Relaxed point defects in BNH2C4 (R3m)

Each is one defect in a periodic cell, named by the atoms that it adds and removes. Nearby atoms may have rearranged, and its site needn't be the most stable one. Unless it was free, the lattice is the bulk crystal's, which may come from another functional.

N in place of one H atom (B16C64H31N17, charge +2), loosely relaxed in r2SCAN+rVV10:
128
Lattice="-10.045 0 0 -5.0225 -8.6992 0 -5.0225 2.8997 9.9904" pbc="T T T"
N -10.047 0.021 2.325
H -13.826 -6.517 2.633
H -11.299 -6.526 2.632
H -8.79 -6.526 2.632
H -6.263 -6.522 2.633
H -10.045 -4.356 2.632
H -12.561 -4.349 2.639
H -7.529 -4.349 2.638
H -5.024 -4.349 2.643
H -11.316 -2.17 2.636
H -8.777 -2.165 2.638
H -6.28 -2.177 2.644
H -3.768 -2.177 2.643
H -7.546 -0.018 2.637
H -5.022 -0.006 2.637
H -2.5 -0.014 2.635
C -10.041 -0.037 3.573
C -13.804 -6.521 3.734
C -11.297 -6.526 3.735
C -8.792 -6.526 3.736
C -6.287 -6.523 3.734
C -12.553 -4.355 3.742
C -10.045 -4.357 3.736
C -7.539 -4.357 3.741
C -5.023 -4.352 3.746
C -11.304 -2.188 3.737
C -8.787 -2.188 3.739
C -6.28 -2.176 3.747
C -3.767 -2.176 3.746
C -7.527 0.001 3.739
C -5.022 0.006 3.74
C -2.518 0.003 3.736
C -10.043 -7.252 4.236
C -7.538 -7.25 4.236
C -12.547 -7.25 4.236
C -13.808 -5.065 4.248
C -11.297 -5.081 4.236
C -8.789 -5.08 4.237
C -12.565 -2.915 4.249
C -10.043 -2.915 4.236
C -5.02 -2.905 4.248
C -3.772 -0.736 4.249
C -15.064 -7.154 4.255
C -6.275 -5.066 4.251
C -7.52 -2.913 4.252
C -11.367 -0.772 4.255
C -8.72 -0.77 4.261
C -6.265 -0.735 4.25
C -16.326 -5.074 5.792
C -13.81 -5.074 5.79
C -11.3 -5.076 5.785
C -8.79 -5.076 5.787
C -15.069 -2.898 5.793
C -12.557 -2.902 5.79
C -10.046 -2.902 5.783
C -7.534 -2.902 5.792
C -13.813 -0.723 5.791
C -11.29 -0.721 5.77
C -8.797 -0.723 5.774
C -6.277 -0.724 5.791
C -12.557 1.449 5.785
C -10.045 1.431 5.765
C -7.533 1.449 5.783
C -5.022 1.448 5.786
C -17.58 -5.804 6.283
C -15.064 -5.791 6.278
C -12.551 -5.802 6.282
C -10.043 -5.804 6.279
C -16.318 -3.628 6.297
C -13.812 -3.627 6.295
C -11.299 -3.632 6.282
C -8.789 -3.632 6.283
C -15.064 -1.454 6.297
C -12.563 -1.46 6.282
C -10.043 -1.459 6.274
C -7.521 -1.459 6.287
C -13.81 0.724 6.282
C -11.302 0.723 6.267
C -8.783 0.724 6.271
C -6.274 0.725 6.282
H -17.58 -5.805 7.385
H -15.061 -5.833 7.38
H -12.553 -5.806 7.384
H -10.045 -5.803 7.381
H -16.318 -3.628 7.399
H -13.815 -3.625 7.397
H -11.297 -3.63 7.384
H -8.792 -3.63 7.385
H -15.064 -1.453 7.399
H -12.532 -1.447 7.384
H -10.045 -1.445 7.375
H -7.546 -1.446 7.388
H -13.81 0.729 7.384
H -11.284 0.717 7.368
H -8.8 0.72 7.373
H -6.278 0.731 7.385
N -18.835 -5.067 9.868
N -11.306 -5.066 9.859
B -17.583 -4.345 9.935
B -12.557 -4.345 9.929
B -10.048 -4.346 9.898
B -15.07 0.007 9.949
N -15.07 1.455 9.887
B -13.815 2.182 9.915
B -6.279 2.183 9.909
N -16.326 -5.067 9.968
N -13.814 -5.068 9.964
B -15.069 -4.344 9.976
N -17.581 -2.894 9.965
N -15.07 -2.893 9.978
N -12.559 -2.894 9.961
N -10.048 -2.894 9.952
B -16.325 -2.169 9.979
B -13.814 -2.169 9.977
B -11.303 -2.17 9.967
B -8.791 -2.17 9.969
N -16.325 -0.718 9.976
N -13.815 -0.718 9.976
N -11.303 -0.718 9.983
N -8.792 -0.719 9.984
B -12.559 0.006 9.978
B -10.047 0.006 9.986
B -7.535 0.007 9.976
N -12.559 1.456 9.969
N -10.048 1.456 9.983
N -7.536 1.457 9.962
B -11.303 2.181 9.975
B -8.791 2.181 9.971

N in place of one B atom (B15C64H32N17, charge -2), loosely relaxed in r2SCAN+rVV10:
128
Lattice="-10.045 0 0 -5.0225 -8.6992 0 -5.0225 2.8997 9.9904" pbc="T T T"
N -13.832 -7.958 0.006
B -12.558 -7.243 0.002
B -7.55 -7.246 0.004
B -5.038 -7.21 0.024
N -12.533 -5.816 0.038
B -11.285 -5.091 0.025
N -11.281 -3.647 0.034
B -10.058 -2.911 -0.001
N -10.073 -1.451 0.002
B -1.302 -0.743 0.02
N -5.002 -5.764 0.092
N -2.538 -1.493 0.087
B -3.714 -5.018 0.32
B -2.54 -2.983 0.315
N -3.621 -3.714 0.774
H -13.803 -6.509 2.621
H -11.3 -6.515 2.627
H -8.795 -6.517 2.62
H -6.276 -6.512 2.617
H -10.05 -4.352 2.626
H -12.569 -4.341 2.634
H -7.526 -4.346 2.622
H -5.002 -4.322 2.624
H -11.307 -2.188 2.619
H -8.785 -2.181 2.618
H -6.258 -2.184 2.62
H -3.78 -2.202 2.623
H -10.041 0.001 2.613
H -7.524 0.003 2.619
H -5.019 -0.006 2.622
H -2.522 -0.005 2.616
C -13.808 -6.52 3.725
C -11.298 -6.522 3.731
C -8.789 -6.523 3.724
C -6.276 -6.521 3.721
C -12.552 -4.35 3.735
C -10.044 -4.35 3.73
C -7.529 -4.348 3.727
C -5.018 -4.346 3.725
C -11.301 -2.178 3.723
C -8.786 -2.176 3.724
C -6.272 -2.177 3.725
C -3.766 -2.178 3.725
C -10.043 0 3.718
C -7.53 0 3.724
C -5.019 -0.002 3.727
C -2.512 -0.002 3.721
C -10.044 -7.25 4.215
C -15.064 -7.247 4.207
C -12.555 -7.248 4.215
C -7.533 -7.248 4.207
C -13.809 -5.071 4.222
C -11.301 -5.072 4.224
C -8.787 -5.072 4.215
C -6.272 -5.071 4.215
C -12.556 -2.9 4.222
C -10.044 -2.898 4.215
C -7.529 -2.897 4.215
C -5.019 -2.899 4.224
C -11.3 -0.727 4.206
C -8.787 -0.725 4.209
C -6.276 -0.726 4.215
C -3.765 -0.729 4.216
C -16.321 -5.077 5.77
C -13.811 -5.077 5.775
C -11.295 -5.077 5.777
C -8.786 -5.076 5.771
C -15.065 -2.901 5.777
C -12.552 -2.899 5.775
C -10.042 -2.899 5.77
C -7.532 -2.901 5.771
C -13.808 -0.724 5.771
C -11.297 -0.721 5.759
C -8.789 -0.724 5.764
C -6.276 -0.725 5.772
C -12.551 1.448 5.762
C -10.045 1.447 5.759
C -7.533 1.449 5.77
C -5.019 1.449 5.771
C -11.301 0.727 6.248
C -17.577 -5.802 6.257
C -15.067 -5.803 6.258
C -12.554 -5.801 6.264
C -10.04 -5.8 6.265
C -16.322 -3.626 6.262
C -13.809 -3.626 6.265
C -11.297 -3.624 6.264
C -8.788 -3.624 6.261
C -15.064 -1.449 6.261
C -12.551 -1.447 6.257
C -10.044 -1.448 6.255
C -7.534 -1.449 6.257
C -13.808 0.727 6.257
C -8.79 0.725 6.256
C -6.277 0.726 6.26
H -17.574 -5.809 7.361
H -15.069 -5.819 7.362
H -12.556 -5.808 7.369
H -10.036 -5.804 7.369
H -16.326 -3.628 7.367
H -13.807 -3.627 7.37
H -11.291 -3.62 7.369
H -8.788 -3.62 7.366
H -15.066 -1.446 7.366
H -12.538 -1.438 7.361
H -10.039 -1.419 7.357
H -7.544 -1.444 7.362
H -13.802 0.728 7.361
H -11.252 0.697 7.357
H -8.812 0.705 7.357
H -6.281 0.722 7.365
N -10.3 0.138 9.059
N -11.337 -0.663 9.741
N -10.125 1.44 9.732
N -12.608 1.473 9.84
B -12.577 0.016 9.855
B -13.848 2.19 9.946
B -11.331 2.175 9.85
N -16.332 -5.077 9.977
N -13.826 -5.109 9.984
N -11.321 -5.071 9.977
B -15.064 -4.37 9.976
N -15.049 -2.919 9.982
N -12.541 -2.879 9.988
B -13.8 -2.178 9.98
B -11.253 -2.097 9.959
N -13.82 -0.726 9.98
B -8.841 2.084 9.954

N in place of one B atom (B15C64H32N17, charge -1, atomic moments summing to 0.7 μB), loosely relaxed in r2SCAN+rVV10:
128
Lattice="-10.045 0 0 -5.0225 -8.6992 0 -5.0225 2.8997 9.9904" pbc="T T T"
B -12.563 -7.25 0.015
N -10.03 -5.816 0.005
N -5.014 -5.77 0.034
N -8.796 -3.624 0
B -10.054 -2.905 0.014
N -2.538 -1.482 0.031
N -12.534 -5.822 0.07
B -11.287 -5.09 0.054
N -11.278 -3.643 0.066
B -3.728 -5.043 0.23
B -2.526 -2.96 0.227
N -3.659 -3.694 0.559
H -13.803 -6.519 2.623
H -11.296 -6.524 2.625
H -8.786 -6.525 2.623
H -6.274 -6.522 2.62
H -10.043 -4.354 2.626
H -7.527 -4.351 2.624
H -12.563 -4.347 2.631
H -5.005 -4.334 2.627
H -11.301 -2.185 2.624
H -8.783 -2.181 2.622
H -6.261 -2.184 2.626
H -3.772 -2.198 2.628
H -10.04 -0.002 2.617
H -7.525 -0.001 2.622
H -5.017 -0.005 2.625
H -2.512 -0.003 2.621
C -13.806 -6.525 3.727
C -11.295 -6.527 3.729
C -8.785 -6.527 3.728
C -6.273 -6.527 3.725
C -12.55 -4.354 3.733
C -10.04 -4.354 3.73
C -7.528 -4.353 3.729
C -5.017 -4.353 3.729
C -11.297 -2.18 3.728
C -8.784 -2.178 3.727
C -6.271 -2.179 3.731
C -3.762 -2.179 3.731
C -10.04 -0.002 3.723
C -7.529 -0.002 3.727
C -5.017 -0.004 3.73
C -2.507 -0.003 3.725
C -15.062 -7.251 4.211
C -12.551 -7.251 4.216
C -10.041 -7.252 4.216
C -7.529 -7.251 4.212
C -13.806 -5.077 4.22
C -11.296 -5.078 4.22
C -8.784 -5.077 4.216
C -6.272 -5.077 4.216
C -12.552 -2.904 4.22
C -10.04 -2.904 4.215
C -7.529 -2.903 4.215
C -5.016 -2.904 4.221
C -11.296 -0.728 4.21
C -8.785 -0.727 4.211
C -6.274 -0.727 4.215
C -3.762 -0.728 4.216
C -16.321 -5.072 5.771
C -13.811 -5.073 5.774
C -11.298 -5.072 5.774
C -8.787 -5.07 5.772
C -15.066 -2.897 5.775
C -12.555 -2.896 5.774
C -10.043 -2.894 5.77
C -7.53 -2.895 5.771
C -13.811 -0.724 5.771
C -11.299 -0.723 5.763
C -8.789 -0.723 5.765
C -6.277 -0.725 5.771
C -7.535 1.45 5.771
C -5.022 1.449 5.772
C -12.555 1.452 5.768
C -10.043 1.452 5.764
C -11.3 0.727 6.249
C -17.577 -5.797 6.255
C -15.067 -5.799 6.257
C -12.555 -5.799 6.258
C -10.042 -5.798 6.257
C -16.322 -3.622 6.26
C -13.81 -3.622 6.261
C -11.298 -3.621 6.258
C -8.788 -3.619 6.257
C -15.067 -1.447 6.261
C -12.554 -1.445 6.258
C -10.044 -1.445 6.257
C -7.535 -1.445 6.26
C -13.81 0.727 6.256
C -8.79 0.726 6.257
C -6.279 0.726 6.258
H -17.577 -5.798 7.36
H -15.068 -5.806 7.361
H -12.554 -5.802 7.363
H -10.041 -5.799 7.362
H -16.326 -3.624 7.366
H -13.809 -3.624 7.367
H -11.295 -3.62 7.364
H -8.787 -3.618 7.362
H -15.068 -1.444 7.367
H -12.548 -1.442 7.362
H -10.04 -1.428 7.359
H -7.54 -1.443 7.365
H -13.81 0.727 7.361
H -11.282 0.717 7.351
H -8.803 0.713 7.359
H -6.28 0.724 7.363
N -10.227 0.097 9.286
N -11.342 -0.657 9.801
N -10.131 1.441 9.797
B -11.269 -2.121 9.939
B -12.591 0.031 9.897
N -12.614 1.476 9.882
B -8.827 2.109 9.936
B -11.351 2.179 9.893
N -18.858 -5.059 9.988
N -16.333 -5.079 9.985
N -13.827 -5.108 9.965
N -11.32 -5.07 9.954
B -15.068 -4.367 9.978
B -12.57 -4.348 9.97
B -10.063 -4.32 9.985
N -12.543 -2.879 9.968
B -13.805 -2.176 9.981
N -15.099 1.451 9.986
B -13.857 2.194 9.953
B -6.319 2.165 9.983

One H vacancy (B31C124H61N31, charge +1), relaxed in r2SCAN+rVV10:
247
Lattice="7.5337 -2.8997 -9.9904 -1.2556 7.9743 -9.9904 6.2781 5.0745 9.9904" pbc="T T T"
C 6.278 5.074 -15.985
C 5.026 4.352 -15.79
C 7.53 4.352 -15.79
C 6.278 6.521 -15.791
C 6.277 2.17 -14.203
C 7.53 4.353 -14.15
C 3.759 6.53 -14.203
C 6.277 6.523 -14.152
C 8.794 6.53 -14.203
C 5.023 4.353 -14.15
C 7.534 1.449 -13.715
C 6.277 3.617 -13.699
C 2.506 5.802 -13.715
C 5.013 5.806 -13.699
C 7.54 5.806 -13.699
C 8.79 7.979 -13.716
H 7.534 1.448 -12.61
H 3.754 3.621 -12.608
H 6.277 3.6 -12.597
H 8.799 3.621 -12.609
H 2.506 5.802 -12.61
H 4.997 5.815 -12.597
H 7.556 5.815 -12.597
H 6.277 7.989 -12.61
H 8.79 7.98 -12.61
B 7.534 -1.45 -9.983
N 7.534 0 -9.989
B 6.278 0.725 -9.994
B 8.791 0.725 -9.995
N 3.767 2.174 -9.997
N 6.278 2.175 -9.997
N 8.79 2.175 -9.996
B 5.022 2.898 -9.994
B 7.535 2.898 -9.994
N 2.511 4.348 -9.996
N 5.022 4.349 -10.002
N 7.534 4.349 -10.002
N 10.045 4.349 -9.997
B 1.255 5.073 -9.995
B 3.766 5.073 -9.994
B 6.278 5.074 -9.993
B 8.791 5.073 -9.994
N 1.255 6.523 -9.989
N 3.767 6.523 -9.997
N 6.278 6.524 -10.002
N 8.788 6.524 -9.997
B 0 7.248 -9.983
B 2.511 7.248 -9.994
B 5.022 7.249 -9.994
B 7.534 7.249 -9.994
B 10.045 7.248 -9.994
N 5.022 8.699 -9.997
N 7.533 8.699 -9.996
N 10.044 8.699 -9.99
B 8.789 9.424 -9.995
B 11.3 9.423 -9.984
H 6.265 -0.716 -7.364
H 8.804 -0.716 -7.364
H 7.535 1.45 -7.364
H 10.048 1.45 -7.364
H 5.021 1.451 -7.364
H 1.255 3.623 -7.364
H 3.767 3.624 -7.364
H 6.279 3.624 -7.365
H 8.79 3.624 -7.364
H 0.001 5.782 -7.364
H 2.511 5.799 -7.364
H 5.023 5.799 -7.365
H 7.534 5.799 -7.365
H 10.045 5.797 -7.364
H 1.272 7.981 -7.364
H 3.769 7.975 -7.364
H 6.279 7.974 -7.364
H 8.79 7.974 -7.364
H 11.299 7.956 -7.364
H 7.533 10.15 -7.364
H 10.03 10.156 -7.364
C 6.266 -0.725 -6.261
C 8.803 -0.726 -6.261
C 5.021 1.45 -6.259
C 7.535 1.449 -6.259
C 10.047 1.449 -6.259
C 2.51 1.451 -6.258
C 1.254 3.623 -6.259
C 3.767 3.624 -6.259
C 6.279 3.625 -6.259
C 8.79 3.625 -6.259
C 11.301 3.622 -6.258
C -0.007 5.788 -6.261
C 2.511 5.799 -6.259
C 5.023 5.799 -6.259
C 7.534 5.799 -6.259
C 10.047 5.797 -6.259
C 1.262 7.985 -6.261
C 3.768 7.976 -6.259
C 6.278 7.974 -6.259
C 8.791 7.974 -6.259
C 11.308 7.963 -6.26
C 5.025 10.15 -6.258
C 7.534 10.151 -6.259
C 10.039 10.161 -6.261
C 5.017 -1.446 -5.767
C 3.765 0.728 -5.769
C 6.279 0.726 -5.769
C 8.79 0.725 -5.769
C 2.511 2.901 -5.77
C 5.023 2.9 -5.771
C 7.534 2.9 -5.771
C 10.044 2.898 -5.77
C 1.257 5.074 -5.769
C 3.767 5.074 -5.771
C 6.278 5.074 -5.771
C 8.789 5.075 -5.771
C 11.3 5.071 -5.769
C 2.513 7.248 -5.769
C 5.022 7.248 -5.771
C 7.534 7.249 -5.771
C 10.044 7.248 -5.769
C 12.557 7.242 -5.767
C 1.262 9.427 -5.767
C 3.771 9.424 -5.769
C 6.28 9.423 -5.77
C 8.789 9.423 -5.769
C 3.764 0.729 -4.214
C 6.274 0.729 -4.215
C 8.79 0.728 -4.215
C 11.302 0.728 -4.214
C -0.001 2.9 -4.213
C 2.51 2.902 -4.215
C 5.021 2.903 -4.216
C 7.533 2.903 -4.216
C 10.044 2.902 -4.215
C 1.254 5.074 -4.214
C 3.766 5.076 -4.216
C 6.277 5.077 -4.216
C 8.788 5.076 -4.216
C 11.299 5.074 -4.214
C 10.044 7.249 -4.215
C 2.513 7.253 -4.215
C 5.022 7.252 -4.216
C 7.532 7.251 -4.216
C 3.768 9.427 -4.214
C 6.277 9.427 -4.215
C 8.786 9.428 -4.215
C 7.531 11.602 -4.214
C 2.509 0.003 -3.725
C 5.019 0.005 -3.725
C 7.532 0.013 -3.725
C 1.255 2.177 -3.726
C 3.766 2.178 -3.727
C 6.277 2.179 -3.728
C 8.788 2.178 -3.728
C 11.299 2.177 -3.726
C 2.511 4.351 -3.728
C 5.022 4.352 -3.728
C 7.532 4.352 -3.728
C 10.042 4.351 -3.727
C 12.555 4.351 -3.725
C 1.264 6.521 -3.724
C 3.767 6.526 -3.728
C 6.277 6.526 -3.728
C 8.787 6.525 -3.728
C 11.297 6.523 -3.725
C 2.514 8.702 -3.725
C 5.022 8.701 -3.727
C 7.531 8.7 -3.728
C 10.034 8.696 -3.724
C 3.767 10.876 -3.725
C 6.277 10.876 -3.726
H 2.509 0.003 -2.62
H 5.019 0.006 -2.62
H 1.255 2.177 -2.62
H 3.766 2.178 -2.621
H 6.277 2.178 -2.623
H 8.788 2.177 -2.623
H 11.3 2.177 -2.62
H 2.511 4.352 -2.622
H 5.022 4.352 -2.623
H 7.532 4.352 -2.623
H 10.043 4.351 -2.621
H 12.555 4.35 -2.62
H 3.767 6.526 -2.623
H 6.277 6.526 -2.623
H 8.787 6.525 -2.623
H 11.297 6.522 -2.62
H 2.515 8.702 -2.62
H 5.023 8.701 -2.621
H 7.532 8.701 -2.622
H 3.767 10.877 -2.62
H 6.277 10.876 -2.62
N 1.255 0.724 0.016
N 3.767 0.724 -0.002
B 2.512 1.449 0
B 5.023 1.449 -0.005
B 7.533 1.45 -0.005
N 2.511 2.899 -0.002
N 5.022 2.899 -0.005
N 7.534 2.899 -0.006
N 10.045 2.899 -0.002
N 12.556 2.899 0.015
B 3.768 3.624 -0.005
B 6.278 3.624 -0.006
B 8.789 3.624 -0.006
B 11.3 3.624 0
N 3.767 5.074 -0.006
N 6.278 5.074 -0.006
N 8.789 5.074 -0.005
N 11.301 5.074 -0.002
B 2.513 5.798 -0.004
B 5.023 5.799 -0.006
B 7.534 5.798 -0.006
B 10.045 5.798 -0.005
N 5.022 7.249 -0.006
N 7.533 7.248 -0.006
B 3.767 7.973 -0.005
B 6.278 7.973 -0.006
B 8.789 7.972 -0.004
N 3.766 9.424 -0.002
N 6.278 9.423 -0.002
B 5.022 10.147 0
N 5.022 11.598 0.015
H 3.772 2.177 2.628
H 6.28 2.175 2.627
H 5.024 4.35 2.627
H 7.533 4.35 2.627
H 10.041 4.352 2.628
H 3.767 6.522 2.627
H 6.278 6.523 2.627
H 8.788 6.525 2.627
H 5.023 8.694 2.628
C 3.773 2.178 3.733
C 5.024 4.35 3.733
C 7.533 4.35 3.733
C 10.04 4.353 3.733
C 6.278 6.523 3.733
C 5.023 8.692 3.733
C 3.769 3.626 4.222
C 6.279 3.625 4.222
C 8.787 3.625 4.222
C 5.023 5.799 4.222
C 7.534 5.799 4.222
C 6.279 7.972 4.222
C 6.278 3.627 5.777
C 5.022 5.801 5.777
C 7.532 5.802 5.777
C 6.277 5.077 6.265
H 6.277 5.077 7.371

N in place of one C atom (B31C123H62N32, charge +1), loosely relaxed in r2SCAN+rVV10:
248
Lattice="7.5337 -2.8997 -9.9904 -1.2556 7.9743 -9.9904 6.2781 5.0745 9.9904" pbc="T T T"
H 6.278 5.075 -17.354
C 6.278 5.075 -16.248
C 5.023 4.349 -15.761
C 7.533 4.35 -15.761
C 6.278 6.524 -15.761
C 6.278 2.174 -14.207
C 5.022 4.35 -14.205
C 7.533 4.35 -14.205
C 3.766 6.525 -14.207
C 6.278 6.525 -14.205
C 8.789 6.526 -14.206
C 7.534 1.449 -13.72
C 6.278 3.624 -13.718
C 2.511 5.799 -13.72
C 5.022 5.799 -13.718
C 7.534 5.799 -13.718
C 8.789 7.974 -13.719
H 7.533 1.447 -12.615
H 3.767 3.625 -12.612
H 6.278 3.624 -12.613
H 8.788 3.624 -12.612
H 2.509 5.801 -12.614
H 5.022 5.799 -12.613
H 7.533 5.799 -12.612
H 6.277 7.973 -12.611
H 8.79 7.975 -12.613
B 7.534 -1.451 -10.015
N 7.534 -0.004 -10.009
B 6.278 0.723 -10.002
B 8.791 0.722 -10.003
N 3.767 2.172 -9.998
N 6.278 2.17 -9.999
N 8.79 2.17 -9.999
B 5.023 2.897 -9.998
B 7.534 2.896 -9.998
N 2.511 4.347 -9.999
N 5.023 4.346 -9.997
N 7.534 4.345 -9.997
N 10.045 4.345 -9.998
B 1.257 5.069 -10.003
B 3.769 5.071 -9.998
B 6.279 5.07 -9.997
B 8.789 5.07 -9.998
N 1.257 6.521 -10.01
N 3.767 6.521 -9.999
N 6.279 6.52 -9.997
N 8.79 6.52 -9.999
B 0.003 7.244 -10.015
B 2.514 7.246 -10.003
B 5.024 7.245 -9.998
B 7.534 7.244 -9.998
B 10.044 7.244 -10.002
N 5.024 8.695 -9.998
N 7.535 8.695 -9.999
N 10.045 8.695 -10.008
B 8.788 9.421 -10.002
B 11.298 9.419 -10.014
H 6.278 -0.724 -7.364
H 8.789 -0.724 -7.364
H 5.023 1.451 -7.364
H 7.532 1.451 -7.363
H 10.041 1.451 -7.366
H 1.258 3.628 -7.368
H 3.768 3.626 -7.365
H 6.278 3.626 -7.362
H 8.788 3.626 -7.364
H -0.001 5.801 -7.365
H 2.512 5.801 -7.363
H 5.022 5.8 -7.362
H 7.532 5.8 -7.362
H 10.043 5.8 -7.364
H 1.255 7.975 -7.364
H 3.767 7.974 -7.364
H 6.277 7.974 -7.363
H 8.789 7.973 -7.363
H 11.299 7.975 -7.364
H 7.534 10.146 -7.367
H 10.045 10.149 -7.364
C 6.278 -0.724 -6.258
C 8.788 -0.724 -6.258
C 2.516 1.453 -6.265
C 5.023 1.452 -6.259
C 7.532 1.451 -6.257
C 10.041 1.451 -6.261
C 1.257 3.628 -6.263
C 3.769 3.626 -6.259
C 6.278 3.626 -6.257
C 8.786 3.627 -6.258
C 11.295 3.628 -6.264
C -0.001 5.801 -6.259
C 2.511 5.801 -6.257
C 5.022 5.799 -6.256
C 7.532 5.8 -6.256
C 10.042 5.801 -6.259
C 1.255 7.974 -6.258
C 3.766 7.973 -6.258
C 6.277 7.973 -6.258
C 8.788 7.974 -6.257
C 11.3 7.975 -6.258
C 5.021 10.144 -6.263
C 7.534 10.146 -6.262
C 10.045 10.149 -6.258
C 5.023 -1.45 -5.771
C 3.767 0.725 -5.774
C 6.277 0.725 -5.77
C 8.787 0.725 -5.771
C 2.512 2.901 -5.774
C 5.023 2.9 -5.769
C 7.533 2.9 -5.769
C 10.043 2.9 -5.773
C 1.255 5.076 -5.771
C 3.766 5.074 -5.769
C 6.278 5.075 -5.768
C 8.788 5.075 -5.769
C 11.299 5.076 -5.774
C 2.511 7.25 -5.769
C 5.022 7.249 -5.769
C 7.533 7.25 -5.769
C 10.045 7.249 -5.77
C 12.556 7.25 -5.771
C 1.255 9.423 -5.771
C 3.766 9.423 -5.773
C 6.278 9.423 -5.773
C 8.79 9.423 -5.771
C 3.763 0.727 -4.219
C 6.277 0.726 -4.214
C 8.789 0.726 -4.216
C 11.299 0.725 -4.223
C 0 2.901 -4.225
C 2.511 2.896 -4.219
C 5.023 2.901 -4.214
C 7.534 2.9 -4.214
C 10.047 2.903 -4.218
C 1.255 5.075 -4.216
C 3.766 5.073 -4.214
C 6.277 5.075 -4.213
C 8.787 5.076 -4.214
C 11.3 5.071 -4.219
C 5.021 7.249 -4.214
C 10.045 7.249 -4.214
C 2.511 7.25 -4.214
C 7.532 7.251 -4.214
C 3.768 9.426 -4.218
C 6.274 9.426 -4.218
C 8.788 9.424 -4.216
C 7.534 11.598 -4.225
C 2.502 -0.007 -3.733
C 5.018 -0.002 -3.727
C 7.533 -0.001 -3.726
C 1.246 2.169 -3.733
C 3.766 2.173 -3.728
C 6.278 2.173 -3.725
C 8.792 2.173 -3.725
C 11.308 2.169 -3.731
C 2.508 4.346 -3.727
C 5.022 4.349 -3.725
C 7.534 4.349 -3.725
C 10.045 4.349 -3.727
C 12.566 4.345 -3.732
C 1.255 6.525 -3.727
C 3.765 6.524 -3.725
C 6.278 6.524 -3.725
C 8.789 6.525 -3.725
C 11.303 6.521 -3.727
C 2.511 8.702 -3.726
C 5.021 8.7 -3.727
C 7.533 8.702 -3.726
C 10.045 8.699 -3.727
C 3.764 10.883 -3.73
C 6.279 10.884 -3.731
H 2.491 0.003 -2.627
H 5.019 -0.001 -2.622
H 1.247 2.156 -2.627
H 3.766 2.174 -2.622
H 6.278 2.174 -2.62
H 8.792 2.174 -2.62
H 11.318 2.181 -2.625
H 2.508 4.347 -2.621
H 5.022 4.349 -2.62
H 7.534 4.349 -2.62
H 10.045 4.35 -2.622
H 12.564 4.333 -2.626
H 3.765 6.524 -2.62
H 6.278 6.525 -2.62
H 8.789 6.525 -2.62
H 11.303 6.522 -2.622
H 2.511 8.702 -2.621
H 5.021 8.7 -2.622
H 7.533 8.702 -2.621
H 3.774 10.884 -2.624
H 6.271 10.888 -2.626
N 1.255 0.72 -0.041
N 3.767 0.722 -0.017
B 2.514 1.447 -0.021
B 5.025 1.446 -0.011
B 7.535 1.445 -0.009
N 2.512 2.895 -0.016
N 5.023 2.896 -0.008
N 7.535 2.896 -0.007
N 10.046 2.897 -0.016
N 12.558 2.895 -0.04
B 3.769 3.621 -0.012
B 6.279 3.621 -0.01
B 8.789 3.621 -0.011
B 11.299 3.623 -0.021
N 3.767 5.071 -0.007
N 6.279 5.071 -0.005
N 8.79 5.071 -0.008
N 11.301 5.07 -0.016
B 2.511 5.795 -0.009
B 5.023 5.795 -0.01
B 7.534 5.796 -0.01
B 10.045 5.798 -0.011
N 5.023 7.245 -0.008
N 7.534 7.246 -0.007
B 3.766 7.969 -0.011
B 6.279 7.969 -0.011
B 8.79 7.971 -0.009
N 3.768 9.42 -0.016
N 6.278 9.42 -0.016
B 5.022 10.143 -0.021
N 5.023 11.596 -0.04
H 3.765 2.173 2.624
H 6.277 2.174 2.622
H 5.018 4.346 2.616
H 7.535 4.341 2.615
H 10.047 4.351 2.623
H 3.764 6.525 2.622
H 6.274 6.531 2.615
H 8.791 6.526 2.621
H 5.019 8.702 2.622
C 3.765 2.173 3.73
C 5.017 4.347 3.72
C 7.538 4.346 3.718
C 10.047 4.351 3.728
C 6.277 6.531 3.718
C 5.02 8.702 3.728
C 3.763 3.623 4.212
C 6.278 3.626 4.2
C 8.793 3.622 4.211
C 5.023 5.799 4.199
C 7.532 5.798 4.197
C 6.278 7.979 4.211
C 6.277 3.606 5.743
C 5.004 5.81 5.741
C 7.549 5.809 5.74
N 6.277 5.075 6.21
H 6.279 5.077 7.241
